Relaxed crystal structures

Lu3FeOs5 (R-3m), relaxed in LDA:
{"group": "R-3m", "cell": {"a": 5.166, "c": 37.864}, "sites": [["Lu", "6c", 0, 0, 0.0402], ["Lu", "6c", 0, 0, 0.2646], ["Lu", "6c", 0, 0, 0.1814], ["Fe", "6c", 0, 0, 0.3891], ["Os", "3b", 0, 0, 0.5], ["Os", "9e", 0.5, 0, 0], ["Os", "18h", 0.1633, 0.8367, 0.1094]]}

Lu3FeIr5 (Imma), relaxed in LDA:
{"group": "Imma", "cell": {"a": 5.267, "b": 15.213, "c": 7.287}, "sites": [["Lu", "8h", 0, 0.0854, 0.6247], ["Lu", "4e", 0, 0.25, 0.3712], ["Fe", "4a", 0, 0, 0], ["Ir", "8h", 0, 0.1638, 0.0039], ["Ir", "8g", 0.25, 0.0738, 0.25], ["Ir", "4d", 0.25, 0.25, 0.75]]}
